Relaxed crystal structures

LiCaN (P4/nmm), relaxed in r2SCAN:
{"group": "P4/nmm", "origin": 1, "cell": {"a": 3.536, "c": 5.712}, "sites": [["Li", "2a", 0, 0, 0], ["Ca", "2c", 0, 0.5, 0.6662], ["N", "2c", 0, 0.5, 0.2267]]}

Ca2TaN3 (C2/m), relaxed in r2SCAN:
{"group": "C2/m", "cell": {"a": 5.671, "b": 9.817, "c": 5.858, "beta": 109.05}, "sites": [["Ta", "4g", 0, 0.3323, 0], ["Ca", "2a", 0, 0, 0], ["Ca", "2d", 0.5, 0, 0.5], ["Ca", "4h", 0, 0.1639, 0.5], ["N", "8j", 0.7455, 0.1839, 0.7878], ["N", "4i", 0.7042, 0, 0.2135]]}

Ca2NbN3 (P-1), relaxed in r2SCAN:
{"group": "P-1", "cell": {"a": 5.733, "b": 5.73, "c": 5.895, "alpha": 70.84, "beta": 80.35, "gamma": 60.22}, "sites": [["Ca", "1a", 0, 0, 0], ["Ca", "1g", 0, 0.5, 0.5], ["Ca", "2i", 0.3283, 0.3265, 0.0002], ["Nb", "2i", 0.337, 0.8156, 0.5425], ["N", "2i", 0.0223, 0.7773, 0.7205], ["N", "2i", 0.3542, 0.0538, 0.7181], ["N", "2i", 0.374, 0.5526, 0.2837]]}
